Relaxed surfaces of Sc2Pt11Bi4 (Amm2)

Miller indices refer to the conventional cell with roughly a = 5.6 Å, b = 5.6 Å, c = 21.6 Å. A slab's termination, or an adsorbate's site, needn't be the most stable one. Unless it was free, the lattice is the bulk crystal's, which may come from another functional.

A (001) slab (4 Bi, 11 Pt and 2 Sc atoms), relaxed in r2SCAN with the first 4 atoms held:
17
Lattice="5.624 0 0 0 5.6261 0 0 0 23.2014" pbc="T T F"
Sc 0 0 11.36
Pt 2.812 0 11.356
Pt 0 2.813 11.356
Sc 2.812 2.813 11.377
Bi 2.812 0 7.468
Bi 0 2.813 7.468
Pt 1.403 1.404 9.369
Pt 4.221 1.404 9.369
Pt 1.403 4.222 9.369
Pt 4.221 4.222 9.369
Pt 1.421 1.421 13.358
Pt 4.203 1.421 13.358
Pt 1.421 4.205 13.358
Pt 4.203 4.205 13.358
Pt 0 0 15.423
Bi 2.812 0 15.391
Bi 0 2.813 15.391

A (102) slab (12 Bi, 33 Pt and 6 Sc atoms), relaxed in r2SCAN with the first 22 atoms held:
51
Lattice="5.6261 0 0 2.813 12.3147 0 0 0 29.5651" pbc="T T F"
Bi 2.813 12 12.109
Pt 4.222 9.595 12.453
Pt 7.03 9.595 12.453
Sc 2.813 7.17 12.79
Pt 5.626 7.166 12.788
Pt 1.414 4.75 13.131
Pt 4.212 4.75 13.131
Bi 2.813 2.408 13.506
Bi 5.626 10.721 14.613
Pt 2.813 11.077 14.796
Pt 4.222 8.31 14.957
Pt 7.03 8.31 14.957
Pt 2.813 5.883 15.29
Sc 5.626 5.901 15.299
Pt 1.414 3.469 15.628
Pt 4.212 3.469 15.628
Bi 5.626 1.152 16.022
Bi 2.813 9.431 17.112
Pt 4.222 7.026 17.457
Pt 7.03 7.026 17.457
Sc 2.813 4.602 17.793
Pt 5.626 4.598 17.792
Pt 4.178 12.147 7.637
Pt 7.074 12.147 7.637
Pt 5.625 9.855 7.774
Sc 2.812 9.776 7.867
Pt 4.298 7.524 8.15
Pt 6.953 7.523 8.151
Bi 2.813 5.219 8.373
Pt 5.627 1.403 9.442
Bi 2.814 1.111 9.643
Pt 4.24 10.917 10.064
Pt 7.012 10.917 10.064
Pt 2.813 8.449 10.328
Sc 5.626 8.478 10.325
Pt 1.415 6.02 10.612
Pt 4.211 6.02 10.613
Bi 5.626 3.707 10.921
Pt 1.414 2.175 18.104
Pt 4.214 2.175 18.104
Bi 5.628 12.103 18.542
Bi 5.627 8.154 19.653
Pt 1.38 5.687 19.968
Pt 4.247 5.688 19.968
Pt 2.816 8.867 19.959
Pt 2.815 3.334 20.241
Sc 5.628 3.306 20.244
Pt 1.43 0.941 20.562
Pt 4.201 0.94 20.562
Bi 2.817 11.162 21.382
Bi 2.814 6.888 21.862

A (013) slab (12 Bi, 33 Pt and 6 Sc atoms), relaxed in r2SCAN with the first 17 atoms held:
51
Lattice="5.624 0 0 0 13.8289 0 0 0 26.4076" pbc="T T F"
Bi 2.812 3.008 11.907
Pt 1.409 0.639 11.966
Pt 4.215 0.639 11.966
Pt 0 12.027 12.062
Sc 2.812 12.01 12.075
Pt 1.407 9.58 12.175
Pt 4.217 9.58 12.175
Bi 2.812 7.149 12.268
Pt 0 6.828 12.516
Pt 1.409 2.347 14.183
Pt 4.215 2.347 14.183
Bi 0 4.7 14.155
Sc 0 13.74 14.293
Pt 2.812 13.743 14.291
Pt 1.407 11.293 14.399
Pt 4.217 11.293 14.399
Bi 0 8.861 14.501
Bi 2.812 3.866 7.101
Bi 2.812 13.063 7.365
Pt 1.333 10.752 7.565
Pt 4.291 10.752 7.565
Pt 0 8.394 7.652
Sc 2.812 8.442 7.683
Pt 1.391 6.025 7.874
Pt 4.233 6.025 7.874
Pt 0 3.535 8.062
Bi 0 1.244 9.589
Pt 1.416 12.732 9.716
Pt 4.208 12.732 9.716
Sc 0 10.27 9.87
Pt 2.812 10.27 9.856
Pt 1.402 7.8 10.006
Pt 4.222 7.8 10.006
Bi 0 5.297 10.15
Bi 2.812 6.491 16.327
Pt 1.415 4.079 16.376
Pt 4.209 4.079 16.376
Pt 0 1.611 16.502
Sc 2.812 1.615 16.499
Pt 1.404 12.962 16.625
Pt 4.22 12.962 16.625
Bi 2.812 10.544 16.758
Pt 0 10.184 17.318
Pt 1.421 5.787 18.533
Pt 4.203 5.787 18.533
Sc 0 3.371 18.68
Pt 2.812 3.377 18.71
Pt 1.474 1.026 18.793
Pt 4.15 1.026 18.793
Bi 0 8.006 18.91
Bi 0 12.506 18.983

A (111) slab (12 Bi, 33 Pt and 6 Sc atoms), relaxed in r2SCAN with the first 17 atoms held:
51
Lattice="7.955 0 0 -1.9895 11.1345 0 0 0 25.7604" pbc="T T F"
Pt 0.007 7.029 11.377
Pt 3.978 7.031 11.364
Sc 1.992 8.995 11.727
Sc 5.97 9.011 11.73
Pt 0.001 10.966 12.084
Pt 3.984 10.965 12.086
Pt 3.982 2.181 12.511
Bi 0.004 4.793 12.986
Bi 3.982 4.824 12.991
Pt 1.986 6.675 13.324
Pt 5.978 6.674 13.33
Pt 0.004 8.636 13.683
Pt 3.982 8.635 13.683
Pt 1.994 10.61 14.044
Pt 5.969 10.611 14.039
Bi 1.994 1.426 14.396
Bi 5.971 1.433 14.397
Pt 0.007 7.982 7.525
Pt 3.98 7.998 7.525
Sc 1.988 9.782 7.873
Sc 5.977 9.78 7.917
Pt 1.893 0.539 8.281
Pt 6.074 0.523 8.272
Pt 0.006 2.599 8.537
Bi 0 5.496 8.906
Bi 3.985 5.585 8.971
Pt 1.98 7.397 9.407
Pt 5.984 7.398 9.427
Pt 0.024 9.392 9.811
Pt 3.96 9.388 9.814
Pt 3.982 0.27 10.112
Pt 0.003 0.246 10.277
Bi 2.008 2.261 10.484
Bi 5.951 2.26 10.47
Pt -0.019 6.259 15.29
Pt 4.016 6.278 15.289
Sc 1.995 8.291 15.583
Sc 5.973 8.285 15.555
Pt -0.036 10.273 15.97
Pt 4.033 10.268 15.975
Pt -0.061 1.565 16.624
Pt 1.994 5.94 17.123
Bi -0.113 4.262 17.266
Bi 4.166 4.397 17.28
Pt 6.014 6.364 17.378
Pt 0.274 7.924 17.612
Pt 3.763 7.911 17.588
Pt 2 9.979 17.768
Pt 6.001 9.335 17.984
Bi 1.731 0.312 18.443
Bi 6.244 0.246 18.49

A (211) slab (20 Bi, 55 Pt and 10 Sc atoms), relaxed in r2SCAN with the first 30 atoms held:
85
Lattice="11.3108 0 0 2.7984 12.2641 0 0 0 27.3899" pbc="T T F"
Bi 8.246 8.438 11.609
Pt 2.282 5.285 11.653
Pt 3.682 11.418 11.655
Sc 10.619 1.445 12.054
Pt 11.998 7.582 12.051
Pt 9.02 3.751 12.443
Pt 10.42 9.885 12.448
Bi 4.558 6.699 12.507
Pt 1.581 2.859 12.905
Pt 2.981 8.992 12.907
Bi 8.915 12.156 12.855
Sc 11.303 5.16 13.301
Pt 12.698 11.293 13.301
Pt 8.317 1.317 13.699
Pt 9.716 7.452 13.704
Pt 4.245 4.189 13.802
Bi 5.251 10.411 13.756
Bi 6.847 3.596 14.108
Pt 0.883 0.443 14.152
Pt 2.282 6.576 14.154
Pt 10.599 2.74 14.55
Sc 12.018 8.867 14.553
Pt 9.02 5.043 14.947
Pt 10.42 11.173 14.942
Bi 3.159 1.856 15.006
Pt 1.581 4.149 15.406
Bi 7.516 7.314 15.354
Pt 2.981 10.281 15.404
Sc 9.903 0.317 15.8
Pt 11.299 6.45 15.8
Bi 2.689 2.627 6.811
Pt 12.064 5.009 7.236
Bi 10.368 7.331 7.296
Pt 1.511 0.466 8.018
Pt 2.957 6.304 8.119
Sc 11.251 2.663 8.42
Bi 4.973 8.049 8.444
Pt 12.717 8.646 8.376
Pt 9.784 5.012 8.715
Pt 4.312 1.491 8.783
Pt 11.172 10.834 8.836
Bi 6.995 0.938 8.915
Pt 3.565 10.266 9.078
Pt 2.343 3.937 9.212
Pt 10.532 0.207 9.511
Sc 12.062 6.275 9.644
Pt 8.985 2.478 9.938
Pt 10.398 8.515 9.89
Bi 5.964 11.525 9.918
Bi 7.533 4.759 10.258
Pt 1.566 1.581 10.489
Pt 3.038 7.732 10.453
Pt 11.286 3.866 10.845
Sc 12.7 10 10.814
Pt 5.62 8.938 11.055
Pt 8.29 0.055 11.193
Bi 3.93 2.955 11.181
Pt 9.695 6.163 11.231
Pt 8.291 2.612 16.179
Pt 9.725 8.719 16.219
Bi 3.898 5.498 16.324
Pt 0.877 1.698 16.622
Pt 2.314 7.831 16.584
Bi 8.276 10.997 16.737
Pt 5.754 11.967 16.826
Sc 10.569 4.056 16.988
Pt 12.058 10.149 17.028
Pt 7.67 0.211 17.442
Bi 4.697 9.374 17.415
Pt 8.926 6.382 17.486
Bi 6.135 2.486 17.929
Pt 1.669 5.499 17.933
Pt 3.018 11.582 17.934
Pt 9.97 1.632 18.276
Sc 11.344 7.69 18.291
Pt 4.223 6.952 18.629
Pt 8.288 3.967 18.676
Pt 10.003 9.998 18.757
Pt 0.891 3.211 18.919
Pt 2.343 9.098 18.991
Bi 2.078 0.847 19.167
Bi 6.822 6.192 19.189
Pt 10.619 5.297 19.365
Sc 12.065 11.479 19.418
Pt 7.836 1.499 19.839

A (133) slab (24 Bi, 66 Pt and 12 Sc atoms), relaxed in r2SCAN with the first 37 atoms held:
102
Lattice="11.3108 0 0 1.3992 17.7303 0 0 0 25.0952" pbc="T T F"
Pt 10.599 4.515 10.731
Pt 11.299 13.38 10.731
Pt 4.245 10.369 10.907
Pt 8.317 2.906 11.13
Pt 9.02 11.781 11.118
Pt 1.581 8.793 11.208
Pt 2.282 17.661 11.204
Bi 6.116 1.301 11.535
Bi 6.847 10.163 11.543
Sc 10.619 7.19 11.6
Sc 11.303 16.056 11.596
Bi 3.159 4.21 11.677
Bi 3.852 13.076 11.675
Pt 8.317 5.587 11.995
Pt 9.02 14.452 11.98
Pt 0.883 2.605 12.067
Pt 1.581 11.47 12.073
Pt 9.9 1.002 12.46
Pt 10.599 9.867 12.459
Pt 4.245 15.72 12.636
Pt 9.02 17.133 12.846
Pt 0.883 5.283 12.932
Pt 8.317 8.258 12.858
Pt 1.581 14.145 12.937
Sc 9.903 3.678 13.325
Bi 6.116 6.652 13.264
Sc 10.619 12.542 13.329
Bi 6.847 15.515 13.271
Bi 2.453 0.697 13.404
Bi 3.159 9.562 13.405
Pt 7.621 2.073 13.709
Pt 8.317 10.939 13.724
Pt 0.883 7.957 13.796
Pt 1.581 16.822 13.802
Pt 9.9 6.354 14.188
Pt 10.599 15.219 14.188
Pt 2.846 3.342 14.364
Bi 9.594 9.877 7.519
Pt 11.997 11.317 7.5
Pt 9.178 1.283 7.807
Bi 3.564 2.527 7.79
Bi 8.574 17.211 7.821
Pt 2.902 15.936 7.936
Pt 2.27 6.856 8.006
Bi 4.36 11.188 8.206
Sc 12.035 14.124 8.209
Sc 11.327 5.364 8.274
Pt 9.176 3.764 8.518
Pt 9.806 12.514 8.534
Pt 1.656 0.812 8.725
Pt 2.352 9.5 8.661
Pt 11.309 8.072 8.858
Pt 4.11 4.97 8.971
Pt 11.98 16.9 8.961
Pt 5.084 0.672 9.094
Pt 9.786 15.286 9.333
Pt 9.126 6.523 9.421
Pt 1.609 3.464 9.466
Pt 2.323 12.327 9.471
Bi 6.896 4.862 9.672
Bi 7.608 13.678 9.691
Sc 10.678 1.84 9.9
Bi 4.67 16.548 9.918
Sc 11.357 10.702 9.953
Bi 3.966 7.648 10.084
Pt 8.333 0.237 10.235
Pt 9.066 9.12 10.171
Pt 1.579 6.12 10.44
Pt 2.226 14.973 10.35
Pt 0.201 1.789 14.619
Pt 7.613 4.748 14.577
Pt 0.9 10.664 14.624
Pt 8.334 13.62 14.608
Sc 9.198 0.182 15.023
Sc 9.867 9.04 15.007
Bi 5.441 3.052 15.101
Bi 6.121 11.999 15.057
Bi 2.444 6.105 15.243
Bi 3.105 14.907 15.202
Pt 8.296 16.31 15.443
Pt 11.463 4.484 15.55
Pt 7.515 7.43 15.468
Pt 12.175 13.296 15.533
Pt 9.296 2.854 15.948
Pt 9.977 11.7 15.947
Pt 2.903 8.848 16.144
Pt 7.586 10.092 16.322
Pt 6.978 1.176 16.355
Pt 11.45 7.11 16.383
Pt 12.157 15.962 16.374
Sc 9.17 5.563 16.701
Sc 9.889 14.451 16.729
Bi 1.559 2.611 16.867
Bi 5.499 8.512 16.918
Pt 10.856 0.749 17.039
Bi 2.183 11.377 16.988
Pt 7.117 3.836 17.11
Pt 11.491 9.615 17.099
Pt 7.793 12.705 17.103
Pt 9.238 8.222 17.471
Pt 10.067 17.07 17.567
Bi 7.371 16.848 17.881

A (313) slab (24 Bi, 66 Pt and 12 Sc atoms), relaxed in r2SCAN with the first 37 atoms held:
102
Lattice="13.8289 0 0 -3.529 14.5057 0 0 0 25.0924" pbc="T T F"
Pt 1.707 4.242 10.73
Pt 6.857 11.494 10.73
Pt 6.906 3.823 10.906
Pt 0.991 6.941 11.123
Pt 6.132 14.182 11.122
Pt 5.873 6.742 11.205
Pt -2.809 13.99 11.205
Bi 9.033 2.313 11.542
Bi 0.329 9.583 11.534
Sc -0.007 2.185 11.595
Sc 5.156 9.429 11.599
Bi 4.872 1.994 11.676
Bi 10.017 9.251 11.674
Pt -0.735 4.876 11.991
Pt 4.424 12.138 11.982
Pt 4.153 4.683 12.071
Pt 9.307 11.94 12.067
Pt 12.102 0.133 12.458
Pt 3.424 7.386 12.458
Pt -0.057 14.221 12.634
Pt 2.44 2.633 12.933
Pt 11.386 2.833 12.851
Pt 7.587 9.881 12.933
Pt 2.699 10.073 12.85
Sc 1.723 5.32 13.327
Bi 10.725 5.475 13.262
Sc 6.86 12.583 13.323
Bi 2.071 12.71 13.27
Bi 6.584 5.142 13.402
Bi -2.09 12.391 13.404
Pt 9.661 0.768 13.719
Pt 0.991 8.03 13.71
Pt 0.72 0.575 13.799
Pt 5.873 7.831 13.795
Pt -0.009 3.277 14.186
Pt 5.14 10.531 14.186
Pt 10.339 10.112 14.362
Bi 11.289 0.747 7.515
Pt 8.697 12.562 7.499
Bi -2.43 10.232 7.716
Pt 2.725 7.627 7.81
Bi 2.29 10.294 7.841
Pt 2.296 0.436 7.937
Pt 7.667 7.728 8.002
Bi 6.421 3.144 8.239
Sc 6.95 10.453 8.225
Sc 1.707 3.114 8.255
Pt 1.105 5.731 8.516
Pt 6.264 13.111 8.53
Pt 5.928 5.733 8.667
Pt -2.71 12.777 8.735
Pt -0.08 1.029 8.902
Pt 10.263 8.002 8.91
Pt 5.177 8.379 8.904
Pt -0.1 10.733 9.077
Pt 4.472 11.005 9.343
Pt -0.712 3.639 9.415
Pt 4.117 3.616 9.441
Pt 9.367 10.77 9.502
Bi -1.355 6.344 9.662
Bi 3.84 13.647 9.686
Sc 3.476 6.274 9.903
Bi -0.232 13.323 9.921
Sc 8.625 13.484 9.951
Bi 8.419 6.107 10.086
Pt 11.388 1.687 10.166
Pt 2.725 8.986 10.242
Pt 2.422 1.567 10.351
Pt 7.571 8.815 10.434
Pt 4.158 5.702 14.635
Pt -0.729 5.976 14.577
Pt 9.299 13.04 14.618
Pt 4.42 13.213 14.601
Sc 12.067 1.248 15.004
Sc 3.416 8.458 15.02
Bi 7.302 1.374 15.07
Bi -1.316 8.667 15.097
Bi 3.079 1.056 15.24
Bi 8.276 8.246 15.217
Pt 2.671 11.161 15.446
Pt 2.417 3.719 15.531
Pt 11.301 3.985 15.464
Pt 7.571 10.981 15.535
Pt 6.889 13.623 15.915
Pt 1.809 6.352 15.974
Pt 6.814 5.703 16.121
Pt 9.654 1.89 16.323
Pt 0.655 1.7 16.379
Pt 5.887 8.987 16.38
Pt 1.077 9.1 16.354
Sc -0.063 4.342 16.699
Sc 5.095 11.587 16.717
Bi 9.063 4.431 16.922
Bi 9.822 11.567 16.875
Bi 4.609 4.292 17.038
Pt -0.513 6.98 17.103
Pt 4.389 6.969 17.058
Pt 4.593 14.269 17.109
Pt 9.36 14.252 17.065
Pt 12.113 2.293 17.492
Pt 3.544 9.432 17.554
Bi 1.6 11.314 17.884

A (122) slab (20 Bi, 55 Pt and 10 Sc atoms), relaxed in r2SCAN with the first 28 atoms held:
85
Lattice="11.3108 0 0 1.3992 12.4986 0 0 0 27.1651" pbc="T T F"
Pt 7.621 3.58 11.456
Pt 8.317 9.823 11.468
Bi 5.448 1.919 11.653
Bi 2.453 4.785 12.187
Pt 11.493 3.14 12.359
Pt 12.194 9.392 12.354
Pt 9.2 1.499 12.52
Sc 9.903 7.748 12.521
Pt 7.621 6.106 12.679
Pt 8.317 12.349 12.692
Bi 6.116 10.702 12.872
Bi 1.759 1.066 13.414
Pt 2.846 7.272 13.504
Pt 11.493 5.669 13.584
Pt 12.194 11.921 13.579
Pt 9.9 10.279 13.746
Sc 9.22 4.027 13.751
Pt 6.918 2.386 13.92
Pt 7.621 8.641 13.908
Bi 5.448 6.98 14.105
Bi 2.453 9.846 14.639
Pt 10.795 1.955 14.806
Pt 11.493 8.202 14.811
Sc 8.504 0.311 14.973
Pt 9.2 6.56 14.972
Pt 6.918 4.912 15.144
Pt 7.621 11.167 15.132
Bi 4.717 3.265 15.324
Bi 2.318 3.835 7.709
Bi 6.482 0.626 7.823
Pt 10.717 3.841 7.756
Pt 9.291 8.522 7.845
Sc 11.406 10.208 7.802
Pt 2.337 11.726 7.751
Pt 8.513 2.37 7.927
Pt 1.572 8.203 8.737
Pt 9.932 0.183 8.827
Pt 0.961 1.74 8.779
Sc 10.659 6.375 8.835
Pt 4.121 9.995 8.785
Pt 8.452 4.751 8.973
Bi 6.83 9.386 9.05
Pt 9.065 11.047 8.997
Pt 0.946 4.349 9.966
Bi 4.077 12.484 10.01
Sc 9.975 2.691 10.123
Pt 10.624 8.93 10.122
Pt 1.598 10.638 10.061
Pt 7.626 1.045 10.245
Pt 3.265 2.71 10.154
Pt 8.342 7.295 10.21
Bi 6.194 5.623 10.307
Bi 3.235 8.462 10.94
Pt 0.91 6.859 11.133
Pt 0.211 0.579 11.215
Pt 9.918 5.248 11.298
Sc 10.596 11.48 11.303
Pt 10.845 4.481 15.954
Bi 1.801 6.168 15.969
Pt 11.484 10.743 16.014
Pt 8.5 2.837 16.183
Sc 9.205 9.072 16.172
Pt 2.731 12.248 16.182
Pt 6.222 1.202 16.353
Pt 6.864 7.503 16.358
Bi 5.428 11.981 16.643
Bi 1.096 2.441 17.145
Pt 10.075 0.819 17.284
Sc 8.477 5.373 17.328
Pt 10.833 6.945 17.289
Pt 9.298 11.639 17.437
Pt 6.119 3.696 17.615
Pt 7.072 9.974 17.686
Bi 4.917 8.427 18.067
Pt 10.721 9.391 18.307
Pt 10.132 3.393 18.426
Pt 1.47 4.878 18.453
Bi 1.395 11.241 18.476
Sc 7.821 1.76 18.58
Pt 8.52 7.798 18.587
Pt 6.218 6.224 18.744
Pt 7.131 12.491 18.739
Bi 4.092 4.64 19.163
Pt 7.911 4.305 19.658
Bi 10.469 5.799 19.806

A (124) slab (20 Bi, 55 Pt and 10 Sc atoms), relaxed in r2SCAN with the first 32 atoms held:
85
Lattice="12.6319 0 0 -3.755 12.003 0 0 0 26.1999" pbc="T T F"
Pt 6.82 2.791 11.113
Pt 4.946 8.8 11.101
Sc 8.257 5.218 11.375
Pt 6.362 11.214 11.367
Pt 11.545 1.635 11.63
Pt 9.666 7.634 11.634
Bi 0.324 4.053 11.891
Bi 4.225 2.638 12.023
Pt -1.207 10.163 12.058
Pt 3.696 11.04 12.242
Pt 5.571 5.03 12.254
Sc 8.868 1.456 12.511
Pt 6.986 7.456 12.51
Pt 10.292 3.88 12.774
Pt 8.413 9.879 12.778
Bi 0.944 0.293 13.032
Bi 1.123 10.892 13.179
Pt 6.197 1.284 13.388
Pt 4.316 7.278 13.399
Pt 7.613 3.698 13.653
Sc 5.753 9.705 13.661
Pt 10.917 0.118 13.921
Pt 9.041 6.122 13.916
Bi -2.18 8.54 14.177
Pt 0.044 2.647 14.344
Bi 1.721 7.125 14.309
Pt 4.947 3.524 14.529
Pt 3.067 9.517 14.541
Sc 6.364 5.943 14.798
Pt 4.483 11.943 14.796
Pt 9.665 2.363 15.065
Pt 7.788 8.367 15.06
Bi 5.985 5.898 7.314
Pt 8.878 2.182 7.779
Pt 7.025 8.309 7.838
Bi 1.862 3.528 7.888
Sc 10.151 4.513 8.098
Pt 8.373 10.61 8.081
Pt -1.047 6.808 8.44
Pt 0.908 1.021 8.53
Bi 6.107 1.967 8.518
Pt 7.499 4.336 8.823
Pt 5.737 10.36 8.807
Pt 8.903 6.713 9.012
Sc 10.843 0.761 9.068
Pt -0.468 3.244 9.33
Pt 3.516 2.012 9.412
Pt -2.308 9.047 9.354
Bi -0.883 11.349 9.436
Pt 1.188 5.633 9.48
Bi 3.112 10.191 9.625
Pt 6.209 6.552 9.947
Pt 8.109 0.573 9.957
Pt 9.516 2.967 10.268
Sc 7.654 8.988 10.287
Pt 10.901 5.391 10.609
Pt -3.508 11.372 10.57
Bi 3.599 6.383 10.765
Bi -0.224 7.793 10.897
Bi 11.088 4.849 15.365
Bi 2.358 3.328 15.527
Pt 3.692 5.76 15.639
Pt 1.745 11.779 15.651
Sc 6.983 2.18 15.891
Pt 5.102 8.187 15.911
Pt 8.422 4.614 16.162
Pt 6.536 10.616 16.182
Bi 11.596 1.004 16.544
Pt 4.369 2.061 16.881
Pt 10.353 7.202 16.895
Pt 2.462 7.962 16.851
Bi -0.716 11.755 16.919
Pt 5.798 4.459 17.113
Sc 3.846 10.442 17.081
Pt 8.957 0.83 17.337
Pt 7.164 6.839 17.354
Bi 8.534 9.231 17.642
Pt 1.241 10.223 17.846
Pt 3.245 4.328 17.924
Pt 6.366 0.651 18.111
Sc 4.517 6.664 18.082
Bi 0.072 7.839 18.067
Pt 7.815 2.975 18.282
Pt 5.808 9.03 18.365
Bi 8.997 5.452 18.723
